Relaxed point defects in Ba2CaWO6 (I4/m)

Each is one defect in a periodic cell, named by the atoms that it adds and removes. Nearby atoms may have rearranged, and its site needn't be the most stable one. Unless it was free, the lattice is the bulk crystal's, which may come from another functional.

W in place of one O atom (Ba12Ca6O35W7, charge +4), loosely relaxed in r2SCAN:
60
Lattice="2.9641 -8.8924 -4.2198 8.8924 -2.9641 4.2198 -2.9641 -8.8924 4.2198" pbc="T T T"
Ba 2.878 -11.873 -2.132
Ba 2.833 -6 -2.113
O 3.042 -8.913 -1.984
Ba 6.007 -8.913 -1.865
O 4.453 -13.589 -0.461
O 1.749 -10.364 -0.195
Ca 5.917 -11.896 -0.062
W 3.074 -8.888 -0.091
O 1.65 -7.552 -0.061
O 4.39 -7.535 -0.082
O 7.595 -13.385 -0.018
Ca 11.642 -11.979 0.04
O 10.169 -10.333 0.034
W 3.062 -3.056 0.005
O 4.387 -10.245 0.068
O 7.473 -10.239 0.149
W 8.862 -8.917 0.054
O 4.106 -4.526 0.051
O 1.382 -3.989 0.056
O 1.592 -13.397 0.233
W 3.027 -14.527 0.256
Ba 0.216 -9.35 1.424
O 2.874 -2.722 1.846
O 8.852 -14.805 1.908
O 2.926 -8.893 1.87
Ba 8.902 -11.887 1.999
O 8.944 -8.848 1.967
O 3.237 -14.499 2.082
Ba 2.962 -11.669 2.084
Ba 5.92 -8.848 2.102
Ba 2.993 -6.104 2.072
Ba 8.869 -6.047 2.081
Ba 6.024 -14.928 2.164
Ba 5.859 -2.904 2.194
O 5.824 -17.852 2.328
O 5.641 -12.115 2.289
O -0.137 -11.834 2.334
O 5.78 -6.048 2.294
O -0.387 -6.139 2.392
W -0.829 -7.724 3.47
O 7.352 -10.67 3.935
W 5.903 -11.851 4.062
O 1.55 -10.76 4.133
O 7.341 -4.757 4.108
O 7.317 -16.519 4.177
Ca 8.832 -14.907 4.151
O 7.13 -13.322 4.239
O -0.86 -9.483 4.157
Ca 2.831 -8.903 4.203
O 7.101 -7.43 4.236
W 5.853 -5.975 4.187
O 4.612 -16.382 4.273
Ca 3.039 -14.751 4.308
O 4.666 -10.436 4.262
Ca 8.841 -8.919 4.263
O 4.359 -7.212 4.262
O 1.004 -7.421 4.35
O 4.598 -13.015 4.804
Ba 5.66 -8.757 6.223
O 6.625 -11.178 6.492

W in place of one O atom (Ba12Ca6O35W7, charge +6), loosely relaxed in r2SCAN:
60
Lattice="2.9641 -8.8924 -4.2198 8.8924 -2.9641 4.2198 -2.9641 -8.8924 4.2198" pbc="T T T"
Ba 2.898 -11.795 -2.173
Ba 2.795 -5.979 -2.084
O 3.044 -8.88 -1.978
Ba 6.037 -8.958 -1.804
O 4.513 -13.59 -0.379
O 1.752 -10.357 -0.203
Ca 5.965 -11.861 -0.07
W 3.09 -8.87 -0.087
O 1.65 -7.533 -0.065
O 4.405 -7.52 -0.075
O 7.627 -13.373 -0.02
O 10.165 -10.323 0.026
O 4.195 -4.484 -0.011
O 1.429 -4.062 0.049
O 1.729 -13.33 0.09
Ca 11.506 -11.998 0.114
O 4.379 -10.246 0.066
O 7.487 -10.224 0.141
W 8.875 -8.899 0.053
W 3.095 -14.466 0.228
Ba 0.215 -9.295 1.337
O 2.89 -2.778 1.839
O 8.841 -14.823 1.909
O 2.912 -8.867 1.865
O 3.266 -14.522 2.004
Ba 8.85 -11.87 2.008
O 8.926 -8.848 1.973
Ba 3.067 -6.067 2.015
Ba 2.936 -11.588 2.116
Ba 5.948 -8.834 2.112
Ba 8.88 -6.034 2.105
Ba 6.08 -14.929 2.179
O 5.626 -12.125 2.237
Ba 5.859 -2.894 2.162
O 5.84 -17.822 2.322
O -0.138 -11.803 2.321
O 5.795 -6.052 2.285
O -0.399 -6.3 2.546
W -0.892 -7.904 3.515
W 5.869 -11.874 4.006
O 7.309 -10.676 4.035
Ca 8.845 -14.907 4.148
O 1.454 -10.66 4.139
O 7.366 -4.809 4.115
O 7.357 -16.532 4.195
O 4.64 -16.358 4.25
O 7.138 -13.309 4.209
W 0.107 -11.969 4.205
O 4.627 -10.464 4.231
O -1.003 -9.574 4.228
Ca 2.84 -8.887 4.206
O 4.343 -7.199 4.246
W 5.853 -5.98 4.184
Ca 3.075 -14.747 4.301
Ca 8.826 -8.909 4.266
O 0.833 -7.489 4.336
O 7.082 -7.458 4.255
O 4.617 -13.036 4.788
Ba 5.656 -8.76 6.177
O 6.581 -11.175 6.635

W in place of one O atom (Ba12Ca6O35W7, charge +8), loosely relaxed in r2SCAN:
60
Lattice="2.9641 -8.8924 -4.2198 8.8924 -2.9641 4.2198 -2.9641 -8.8924 4.2198" pbc="T T T"
Ba 2.907 -11.797 -2.15
Ba 2.766 -5.915 -2.076
Ba 6.064 -8.99 -1.853
O 3.011 -8.915 -1.936
O 4.535 -13.635 -0.378
Ca 5.981 -11.845 -0.066
O 1.685 -10.331 -0.081
W 3.17 -8.79 -0.056
O 4.467 -7.505 -0.094
O 7.67 -13.329 -0.03
O 4.307 -10.294 0.019
W 8.873 -8.857 0.042
O 1.69 -7.524 -0.029
O 4.256 -4.431 -0.049
O 1.75 -13.408 0.114
O 7.575 -10.267 0.099
O 1.455 -4.073 0.066
W 3.13 -14.542 0.165
Ca 11.37 -12.034 0.2
Ba 0.365 -9.272 1.444
O 2.922 -2.792 1.834
O 8.848 -14.804 1.909
O 3.282 -14.666 1.938
O 2.999 -8.848 1.869
O 8.935 -8.873 1.966
Ba 3.14 -5.99 1.986
Ba 8.799 -11.824 2.092
Ba 5.992 -8.832 2.133
Ba 8.897 -5.998 2.098
Ba 6.095 -14.859 2.244
Ba 3.005 -11.638 2.154
O 5.832 -17.776 2.314
O 5.733 -12.036 2.262
O -0.152 -11.802 2.32
O 5.804 -6.034 2.289
O -0.644 -6.357 2.616
W -1.136 -8.061 3.394
W 5.916 -11.833 4.052
O 1.394 -10.575 4.098
O 7.329 -10.599 4.104
O 7.416 -4.899 4.121
O 7.321 -19.113 4.2
O 7.331 -16.48 4.206
Ca 8.864 -14.909 4.168
O 7.228 -13.229 4.248
W 0.123 -11.954 4.192
O -1.141 -9.677 4.184
Ca 2.845 -8.864 4.205
W 5.82 -5.96 4.193
O 4.617 -16.382 4.269
Ca 3.111 -14.729 4.284
O 4.62 -10.461 4.264
Ca 8.843 -8.883 4.266
O 0.593 -7.6 4.267
O 7.079 -7.452 4.253
O 4.331 -7.165 4.252
O 4.648 -13.062 4.7
Ba 5.608 -8.738 6.164
Ba 2.923 -11.764 6.327
O 6.427 -11.387 6.473

W in place of one O atom (Ba12Ca6O35W7, charge -2), loosely relaxed in r2SCAN:
60
Lattice="2.9641 -8.8924 -4.2198 8.8924 -2.9641 4.2198 -2.9641 -8.8924 4.2198" pbc="T T T"
Ba 2.946 -5.916 -2.077
Ba 3.482 -12.286 -2.05
W 1.648 -10.207 -1.968
W 2.898 -8.974 -0.273
O 4.395 -7.621 -0.34
O 1.653 -7.429 -0.059
Ca 0.036 -17.745 0.028
O 4.525 -13.666 -0.021
O 1.75 -13.406 -0.026
O 7.67 -13.294 0.021
Ca 5.963 -11.853 0.017
O 4.284 -10.361 0.05
O 10.148 -10.263 -0.032
O 7.4 -10.05 0.024
Ca -0.006 -5.907 0.013
O 4.257 -4.452 0.02
O 1.604 -4.277 -0.036
O 1.512 -16.09 0.147
W 2.99 -14.864 0.062
O 1.421 -10.241 0.107
O 8.918 -8.693 1.907
O 3.1 -2.913 1.912
O 3.064 -14.739 1.952
O 8.923 -14.727 1.973
O 2.943 -8.859 1.978
Ba 5.708 -8.863 2.014
Ba 2.991 -6.101 2.003
Ba 2.987 -17.814 2.102
Ba 5.966 -14.769 2.108
Ba 2.988 -11.756 2.059
Ba 0.127 -8.882 2.054
Ba 5.914 -2.953 2.141
Ba 8.487 -11.305 2.153
Ba 8.883 -5.919 2.178
O 5.869 -17.765 2.255
O 0.081 -11.935 2.257
O 5.847 -11.856 2.345
O 0.023 -6.069 2.319
O 5.993 -5.909 2.313
O 7.393 -16.476 4.095
O -1.2 -10.427 4.124
W 5.936 -17.705 4.167
O 4.703 -16.229 4.161
Ca 8.88 -14.852 4.232
Ca 2.953 -14.834 4.199
W 0.082 -11.852 4.17
O 1.538 -10.634 4.164
Ca 2.975 -8.874 4.199
W 5.941 -5.904 4.238
O 7.147 -13.288 4.304
O 4.404 -13.082 4.284
W 5.864 -11.86 4.305
O 4.649 -10.368 4.264
O 1.222 -7.465 4.286
O 7.228 -7.367 4.3
O 4.481 -7.16 4.259
O 7.292 -10.544 4.368
O 7.438 -4.626 4.383
O 5.807 -11.873 6.228
Ba 5.975 -8.876 6.309

W in place of one O atom (Ba12Ca6O35W7, charge +3, atomic moments summing to 0.9 μB), loosely relaxed in r2SCAN:
60
Lattice="2.9641 -8.8924 -4.2198 8.8924 -2.9641 4.2198 -2.9641 -8.8924 4.2198" pbc="T T T"
Ba 2.899 -11.881 -2.104
Ba 2.834 -5.959 -2.092
O 3.04 -8.884 -1.979
Ba 5.972 -8.881 -1.922
O 4.441 -13.597 -0.315
O 1.736 -10.353 -0.212
W 3.073 -8.878 -0.084
O 4.389 -7.531 -0.057
O 7.598 -13.378 -0.013
Ca 11.679 -11.965 0.032
Ca 5.911 -11.892 -0.041
O 10.167 -10.323 0.032
O 4.378 -10.247 0.049
W 8.851 -8.902 0.045
O 1.655 -7.54 -0.05
O 4.062 -4.476 0.067
O 1.364 -3.944 0.054
W 2.935 -14.607 0.219
O 1.545 -13.405 0.18
O 7.465 -10.226 0.159
Ba 0.213 -9.363 1.419
O 8.848 -14.797 1.906
O 2.935 -8.911 1.869
O 2.888 -2.722 1.871
Ba 8.912 -11.875 1.989
O 8.948 -8.828 1.964
Ba 5.962 -14.907 2.118
O 3.139 -14.563 2.075
Ba 2.962 -11.726 2.061
Ba 5.923 -8.845 2.105
Ba 2.944 -6.071 2.111
Ba 8.868 -6.012 2.077
Ba 5.846 -2.906 2.193
O 5.818 -17.854 2.328
O 5.657 -12.07 2.324
O -0.119 -11.858 2.308
O 5.782 -6.036 2.3
O -0.275 -6.132 2.369
W -0.735 -7.791 3.438
O 7.385 -10.662 3.924
Ca 8.812 -14.901 4.135
W 5.925 -11.83 4.114
O 1.599 -10.774 4.123
O -0.875 -9.677 4.122
O 7.347 -4.743 4.123
O 7.302 -16.507 4.164
O 7.125 -13.33 4.233
W 0.063 -11.861 4.22
Ca 2.867 -8.918 4.2
O 7.105 -7.429 4.241
W 5.86 -5.974 4.195
O 4.596 -16.37 4.272
Ca 3.002 -14.727 4.308
O 4.7 -10.407 4.301
Ca 8.852 -8.906 4.258
O 1.091 -7.441 4.321
O 4.371 -7.208 4.267
O 4.58 -13.005 4.785
Ba 5.726 -8.795 6.282
O 6.611 -11.275 6.442

W in place of one O atom (Ba12Ca6O35W7, charge +1, atomic moments summing to 0.9 μB), loosely relaxed in r2SCAN:
60
Lattice="2.9641 -8.8924 -4.2198 8.8924 -2.9641 4.2198 -2.9641 -8.8924 4.2198" pbc="T T T"
Ba 2.875 -5.885 -2.053
Ba 2.931 -11.932 -2.026
O 3.062 -8.844 -1.985
Ba 5.961 -8.842 -1.985
O 1.691 -10.3 -0.251
O 4.442 -13.554 -0.17
W 3.072 -8.871 -0.087
O 7.631 -13.348 -0.022
Ca 5.909 -11.888 0.012
Ca 11.707 -11.944 0.02
O 4.352 -10.263 0.011
O 10.14 -10.342 0.008
W 8.851 -8.893 0.029
O 1.673 -7.517 -0.037
O 4.404 -7.547 -0.02
Ca -0.025 -5.936 0.034
O 1.573 -13.341 0.12
Ca 5.915 -5.825 0.085
O 4.077 -4.398 0.075
O 1.371 -3.992 0.074
W 2.848 -14.727 0.178
O 7.446 -10.194 0.165
Ba 0.256 -9.374 1.488
O 8.835 -14.801 1.905
O 2.944 -8.943 1.862
O 2.909 -2.742 1.906
Ba 8.891 -11.862 2.008
O 8.96 -8.806 1.951
Ba 5.888 -14.829 2.081
O 3.033 -14.655 2.079
Ba 3.012 -11.835 2.095
Ba 5.916 -8.886 2.131
Ba 2.88 -5.987 2.148
Ba 8.857 -5.982 2.082
Ba 5.807 -2.916 2.145
O 5.813 -17.853 2.317
O -0.131 -11.904 2.285
O -0.178 -6.099 2.321
O 5.816 -6.026 2.305
O 5.74 -11.989 2.388
W -0.726 -7.811 3.421
O 7.437 -10.642 3.934
O 7.316 -16.52 4.147
Ca 8.811 -14.894 4.135
O 1.596 -10.741 4.094
O -0.944 -9.936 4.104
O 7.377 -4.755 4.147
O 7.139 -13.344 4.248
W -0.013 -11.759 4.222
Ca 2.894 -8.916 4.191
O 7.096 -7.444 4.24
W 5.871 -5.969 4.201
O 4.602 -16.351 4.254
W 5.964 -11.801 4.266
O 4.717 -10.37 4.315
O 1.181 -7.43 4.255
O 4.367 -7.177 4.255
O 4.535 -13.018 4.695
O 6.463 -11.458 6.262
Ba 5.791 -8.814 6.321

W in place of one O atom (Ba12Ca6O35W7, charge +5, atomic moments summing to 0.9 μB), loosely relaxed in r2SCAN:
60
Lattice="2.9641 -8.8924 -4.2198 8.8924 -2.9641 4.2198 -2.9641 -8.8924 4.2198" pbc="T T T"
Ba 2.879 -11.851 -2.148
Ba 2.808 -5.983 -2.098
O 3.049 -8.903 -1.982
Ba 6.029 -8.936 -1.839
O 4.433 -13.568 -0.441
O 1.746 -10.365 -0.189
Ca 5.931 -11.885 -0.072
W 3.084 -8.878 -0.091
O 1.65 -7.548 -0.072
O 4.397 -7.529 -0.077
O 7.597 -13.389 -0.018
O 10.177 -10.328 0.042
O 4.139 -4.52 0.032
O 1.402 -4.02 0.045
Ca 11.592 -11.996 0.072
O 4.383 -10.246 0.072
O 7.483 -10.241 0.139
W 8.868 -8.914 0.054
O 1.627 -13.416 0.159
W 3.058 -14.51 0.282
Ba 0.213 -9.304 1.399
O 2.872 -2.74 1.837
O 8.846 -14.811 1.912
O 2.918 -8.881 1.868
Ba 8.881 -11.885 2.002
O 8.932 -8.848 1.969
O 3.261 -14.5 2.069
Ba 2.952 -11.62 2.101
Ba 5.936 -8.844 2.107
Ba 3.005 -6.092 2.061
Ba 8.875 -6.04 2.095
Ba 6.058 -14.934 2.179
Ba 5.866 -2.901 2.181
O 5.837 -17.84 2.326
O 5.638 -12.128 2.26
O -0.13 -11.814 2.328
O 5.783 -6.053 2.294
O -0.352 -6.239 2.407
W -0.862 -7.772 3.463
W 5.887 -11.864 4.03
O 7.333 -10.677 3.978
O 1.512 -10.723 4.14
O 7.341 -4.768 4.111
O 7.33 -16.521 4.186
Ca 8.842 -14.91 4.156
O 7.139 -13.314 4.235
W 0.105 -11.966 4.215
O 4.649 -10.453 4.241
O -0.902 -9.477 4.187
Ca 2.832 -8.896 4.206
O 7.095 -7.438 4.248
W 5.852 -5.977 4.186
O 4.622 -16.376 4.263
Ca 3.054 -14.751 4.319
Ca 8.833 -8.915 4.262
O 0.959 -7.423 4.319
O 4.356 -7.213 4.259
O 4.609 -13.031 4.791
Ba 5.659 -8.752 6.195
O 6.585 -11.161 6.566

W in place of one O atom (Ba12Ca6O35W7, charge +7, atomic moments summing to 0.8 μB), loosely relaxed in r2SCAN:
60
Lattice="2.9641 -8.8924 -4.2198 8.8924 -2.9641 4.2198 -2.9641 -8.8924 4.2198" pbc="T T T"
Ba 2.898 -11.773 -2.171
Ba 2.761 -5.924 -2.074
O 3.065 -8.872 -1.96
Ba 6.065 -8.994 -1.809
O 4.516 -13.592 -0.421
O 1.702 -10.333 -0.156
Ca 5.979 -11.852 -0.067
W 3.147 -8.812 -0.07
O 1.685 -7.515 -0.054
O 4.455 -7.512 -0.074
O 7.638 -13.361 -0.034
O 4.323 -10.281 0.033
O 10.198 -10.272 0.018
O 4.235 -4.449 -0.04
O 1.724 -13.416 0.056
O 7.503 -10.223 0.138
W 8.872 -8.874 0.053
O 1.45 -4.065 0.054
W 3.133 -14.509 0.157
Ca 11.396 -12.007 0.183
Ba 0.322 -9.259 1.388
O 2.921 -2.787 1.837
O 8.844 -14.805 1.911
O 3.285 -14.56 1.936
O 2.962 -8.849 1.864
Ba 8.801 -11.849 2.045
O 8.92 -8.842 1.977
Ba 3.141 -6.009 1.999
Ba 2.971 -11.616 2.131
Ba 5.982 -8.828 2.134
Ba 8.889 -6.006 2.102
Ba 5.876 -2.885 2.144
Ba 6.099 -14.9 2.214
O 5.838 -17.805 2.32
O 5.696 -12.081 2.25
O -0.126 -11.801 2.313
O 5.813 -6.053 2.283
O -0.534 -6.397 2.596
W -1.05 -8.058 3.475
W 5.898 -11.852 4.031
O 1.43 -10.607 4.114
O 7.325 -10.639 4.095
O 7.38 -4.842 4.109
O 7.346 -16.503 4.204
O 4.634 -16.355 4.242
Ca 8.859 -14.902 4.161
O 7.19 -13.262 4.244
W 0.12 -11.955 4.194
O 4.63 -10.457 4.241
O -1.081 -9.715 4.179
Ca 2.854 -8.875 4.213
W 5.847 -5.98 4.189
Ca 3.108 -14.728 4.28
Ca 8.834 -8.887 4.268
O 7.072 -7.463 4.274
O 4.327 -7.175 4.252
O 0.651 -7.564 4.354
O 4.631 -13.041 4.743
Ba 5.638 -8.749 6.177
O 6.466 -11.301 6.578

W in place of one O atom (Ba12Ca6O35W7, charge -1, atomic moments summing to 0.9 μB), loosely relaxed in r2SCAN:
60
Lattice="2.9641 -8.8924 -4.2198 8.8924 -2.9641 4.2198 -2.9641 -8.8924 4.2198" pbc="T T T"
Ba 3.475 -12.306 -2.05
Ba 2.942 -5.921 -2.076
W 1.648 -10.207 -1.937
W 2.915 -8.965 -0.261
O 4.403 -7.617 -0.327
Ca 0.038 -17.745 0.016
O 4.532 -13.67 -0.026
O 1.753 -13.411 -0.031
O 7.719 -13.284 0.035
Ca 5.961 -11.859 0.009
O 10.136 -10.269 -0.031
O 7.393 -10.049 0.013
O 1.661 -7.437 -0.042
Ca 5.917 -5.936 -0.015
O 4.248 -4.451 0.023
O 1.595 -4.269 -0.039
O 1.512 -16.089 0.141
W 2.99 -14.87 0.062
O 4.281 -10.36 0.053
O 1.416 -10.249 0.096
O 3.067 -14.742 1.945
O 8.918 -8.704 1.899
O 3.088 -2.921 1.906
O 8.937 -14.74 1.979
Ba 0.125 -8.881 2.049
O 2.959 -8.853 1.973
Ba 5.713 -8.871 2.002
Ba 2.973 -6.101 1.994
Ba 2.985 -17.816 2.095
Ba 5.943 -14.761 2.13
Ba 2.985 -11.76 2.052
Ba 8.458 -11.293 2.136
Ba 5.914 -2.938 2.122
Ba 8.895 -5.919 2.174
O 5.864 -17.76 2.257
O 0.077 -11.93 2.263
O 5.845 -11.848 2.343
O 0.019 -6.065 2.316
O 6.023 -5.868 2.333
O 7.392 -16.489 4.087
O -1.192 -10.428 4.136
W 5.931 -17.703 4.16
O 4.706 -16.229 4.179
Ca 8.867 -14.863 4.241
W 0.084 -11.853 4.169
O 1.54 -10.638 4.159
Ca 2.974 -8.873 4.193
Ca 8.884 -8.877 4.226
W 5.933 -5.912 4.246
O 7.135 -13.288 4.29
O 4.394 -13.069 4.263
W 5.858 -11.857 4.298
O 4.659 -10.359 4.275
O 1.222 -7.463 4.274
O 7.199 -7.365 4.268
O 4.474 -7.122 4.277
O 7.294 -10.548 4.363
O 7.482 -4.658 4.439
O 5.807 -11.886 6.217
Ba 5.982 -8.887 6.324

W in place of one O atom (Ba12Ca6O35W7, charge -3, atomic moments summing to 0.9 μB), loosely relaxed in r2SCAN:
60
Lattice="2.9641 -8.8924 -4.2198 8.8924 -2.9641 4.2198 -2.9641 -8.8924 4.2198" pbc="T T T"
Ba 2.944 -5.906 -2.071
Ba 3.502 -12.278 -2.025
W 1.594 -10.247 -1.996
O 4.387 -7.633 -0.354
W 2.885 -9.005 -0.336
O 10.132 -10.278 -0.056
O 1.654 -7.445 -0.064
Ca 0.042 -17.734 0.041
O 4.552 -13.686 -0.036
O 1.783 -13.374 0.025
Ca -0.012 -11.885 0.02
Ca 5.966 -11.856 0.022
O 4.282 -10.375 0.016
O 7.388 -10.046 0.028
Ca 0.001 -5.904 0.014
O 4.252 -4.461 -0.048
O 1.6 -4.271 -0.038
W 2.994 -14.86 0.062
O 7.694 -13.287 0.079
O 1.414 -10.242 0.101
O 1.483 -16.049 0.158
O 8.93 -8.708 1.924
O 3.132 -2.96 1.927
O 3.113 -14.77 1.953
O 8.919 -14.795 2.026
Ba 0.108 -8.884 2.043
O 2.959 -8.885 1.966
Ba 5.691 -8.83 2.034
Ba 3.027 -6.113 2.015
Ba 2.989 -17.812 2.1
Ba 6.005 -14.786 2.101
Ba 2.984 -11.751 2.068
Ba 8.47 -11.303 2.145
Ba 8.843 -5.908 2.188
Ba 5.938 -2.992 2.159
O 5.854 -17.725 2.257
O 0.043 -11.879 2.258
O 5.817 -11.827 2.337
O -0.008 -6.05 2.313
O 5.92 -5.924 2.256
O 7.419 -16.496 4.129
W 5.938 -17.702 4.173
O 4.716 -16.214 4.198
Ca 2.952 -14.837 4.197
W 0.085 -11.849 4.177
O 1.556 -10.646 4.174
O -1.179 -10.401 4.188
Ca 2.967 -8.875 4.198
O 1.188 -7.495 4.239
O 4.444 -7.187 4.238
O 7.155 -13.275 4.264
O 4.41 -13.083 4.307
W 5.863 -11.851 4.311
O 4.638 -10.367 4.311
O 7.237 -7.338 4.268
W 5.941 -5.899 4.251
O 7.484 -4.595 4.325
O 7.284 -10.511 4.352
O 5.872 -11.874 6.236
Ba 5.961 -8.843 6.301

W in place of one Ba atom (Ba11Ca6O36W7, charge +4), loosely relaxed in r2SCAN:
60
Lattice="2.9641 -8.8924 -4.2198 8.8924 -2.9641 4.2198 -2.9641 -8.8924 4.2198" pbc="T T T"
Ba 2.86 -11.831 -2.211
Ba 5.932 -8.795 -2.035
O 3.085 -9.11 -1.912
W 2.498 -5.559 -1.55
O 2.08 -6.971 -0.359
O 4.658 -13.681 -0.309
O 3.933 -4.802 -0.301
O 1.912 -13.343 -0.052
O 10.117 -10.335 -0.14
W 3.198 -14.684 -0.044
O 7.649 -13.376 0.014
Ca 0.034 -11.938 0.004
Ca 6.065 -11.805 0.015
O 1.432 -9.961 -0.008
W 3.107 -9.022 -0.027
O 4.573 -7.835 0.036
W 2.891 -2.978 0.04
Ca -0.01 -17.655 0.059
O 4.165 -10.509 0.118
O 7.662 -7.505 0.134
Ca -0.062 -5.951 0.105
O 1.489 -4.308 0.215
O 7.549 -10.097 0.37
O 0.435 -15.293 1.45
O 3.252 -14.781 1.825
O 2.813 -8.705 1.839
O 3.195 -2.932 1.841
O 9 -14.787 1.907
Ba -0.033 -8.951 1.998
O 9.642 -8.583 2.004
Ba 3.169 -6.013 2.032
Ba 6.084 -14.736 2.134
Ba 8.94 -11.867 2.051
O 5.659 -17.946 2.217
O -0.331 -12.492 2.237
Ba 3.075 -11.974 2.151
Ba 5.951 -8.885 2.181
O 5.872 -11.989 2.285
O 5.883 -5.905 2.267
O -0.301 -6.211 2.382
O 7.318 -16.487 3.799
O 1.421 -10.866 3.816
W 5.979 -17.769 4.019
O 7.386 -10.587 4.036
O -1.252 -10.477 4.093
Ca 2.876 -8.915 4.119
Ca 2.978 -14.873 4.156
W 5.949 -11.862 4.207
O 4.614 -10.442 4.171
O 0.866 -7.608 4.198
O 7.249 -7.333 4.153
W 5.943 -5.906 4.2
O 7.389 -4.594 4.155
O 7.218 -13.299 4.284
O 4.496 -13.143 4.314
O 4.497 -7.212 4.261
O 6.024 -11.702 6.148
Ba 5.879 -8.855 6.174
Ba 5.845 -14.769 6.299
Ba 3.122 -11.911 6.335

W in place of one Ba atom (Ba11Ca6O36W7, charge +3, atomic moments summing to 0.9 μB), loosely relaxed in r2SCAN:
60
Lattice="2.9641 -8.8924 -4.2198 8.8924 -2.9641 4.2198 -2.9641 -8.8924 4.2198" pbc="T T T"
Ba 2.889 -11.827 -2.212
Ba 5.958 -8.843 -1.975
O 3.064 -9.146 -1.927
W 2.554 -5.571 -1.584
O 2.006 -7.118 -0.375
O 4.659 -13.703 -0.334
O 3.984 -4.736 -0.31
O 1.911 -13.342 -0.055
O 10.128 -10.357 -0.147
W 3.19 -14.688 -0.039
O 7.651 -13.367 0.031
Ca 0.04 -11.933 0.004
Ca 6.036 -11.811 0.012
O 1.442 -10.016 0.026
W 3.05 -8.947 -0.046
O 4.559 -7.795 0.03
W 2.917 -2.989 0.014
Ca 0.015 -17.665 0.059
O 4.186 -10.433 0.105
O 7.656 -7.504 0.154
O 1.516 -4.352 0.187
O 7.533 -10.112 0.334
O 0.495 -15.345 1.451
O 3.291 -14.733 1.83
O 3.184 -2.952 1.84
O 9.013 -14.791 1.903
O 2.813 -8.711 1.858
Ba -0.033 -8.948 1.997
O 9.569 -8.66 1.962
Ba 3.155 -6.01 1.978
Ba 6.088 -14.756 2.144
Ba 3.053 -11.904 2.131
Ba 8.962 -11.842 2.063
Ba 8.822 -5.901 2.088
O -0.301 -12.462 2.236
Ba 5.919 -8.891 2.155
O 5.702 -17.902 2.267
O 5.843 -11.997 2.287
O 5.872 -5.898 2.266
O -0.294 -6.211 2.375
O 7.338 -16.474 3.817
O 1.424 -10.808 3.859
O 7.367 -10.588 4.023
W 6.012 -17.763 4.121
Ca 2.983 -14.857 4.147
O -1.267 -10.504 4.063
O 7.241 -7.338 4.143
O 7.393 -4.597 4.144
W 5.935 -11.861 4.209
O 4.607 -10.43 4.174
Ca 2.867 -8.895 4.157
O 0.815 -7.624 4.228
W 5.943 -5.898 4.195
O 7.207 -13.298 4.279
O 4.484 -13.128 4.336
Ca 8.843 -8.933 4.278
O 4.491 -7.2 4.262
O 6.028 -11.689 6.147
Ba 5.866 -8.852 6.18
Ba 3.102 -11.876 6.351

W in place of one Ca atom (Ba12Ca5O36W7, charge +4), loosely relaxed in r2SCAN:
60
Lattice="2.9641 -8.8924 -4.2198 8.8924 -2.9641 4.2198 -2.9641 -8.8924 4.2198" pbc="T T T"
W 2.969 -8.891 -4.215
O 2.98 -8.884 -2.261
Ba 2.938 -11.813 -2.148
Ba 5.883 -8.904 -2.139
Ca 5.963 -11.826 -0.06
O 4.299 -10.254 -0.094
O 1.636 -10.217 -0.108
O 4.359 -7.594 -0.069
O 1.692 -7.515 -0.091
O 1.382 -16.378 0.011
W 3.027 -14.785 0.008
O 1.6 -13.533 0.019
O 4.378 -13.535 0.007
O 7.655 -13.37 -0.043
O 10.48 -10.476 0.021
O 7.635 -10.287 0.022
Ca 5.93 -5.929 0.003
O 4.252 -4.345 -0.003
O 1.502 -4.186 0.01
W 2.995 -3.019 -0.009
W 2.977 -8.895 0.088
O 2.932 -14.862 1.917
O 8.921 -14.723 1.882
O 8.973 -8.978 1.907
O 2.994 -8.91 1.923
O 2.865 -2.884 1.882
Ba 0.005 -14.866 2.069
Ba 5.934 -14.847 2.141
Ba 2.915 -11.875 2.097
Ba 8.959 -11.854 2.086
Ba -0.062 -8.896 2.131
Ba 5.977 -8.879 2.099
Ba 2.932 -5.918 2.078
Ba 8.892 -5.882 2.153
O 6.027 -17.866 2.336
O -0.082 -11.767 2.316
O 5.894 -11.847 2.287
O -0.032 -6.025 2.335
O 5.977 -5.876 2.311
W 5.917 -11.85 4.117
W 5.908 -17.739 4.23
O 7.381 -16.548 4.208
O 4.636 -16.419 4.225
Ca 8.889 -14.814 4.215
O 1.264 -10.472 4.201
O -1.579 -10.242 4.211
Ca 8.889 -8.893 4.221
O 4.502 -7.224 4.204
O 7.294 -7.204 4.206
W 5.844 -5.983 4.214
O 7.533 -4.332 4.223
O 4.543 -13.156 4.303
O 7.203 -13.222 4.324
O 4.597 -10.499 4.318
O 7.257 -10.529 4.315
Ca 2.928 -8.936 4.272
O 1.246 -7.379 4.262
Ba 3.015 -11.842 6.363
Ba 5.951 -8.938 6.368
O 5.925 -11.837 6.505
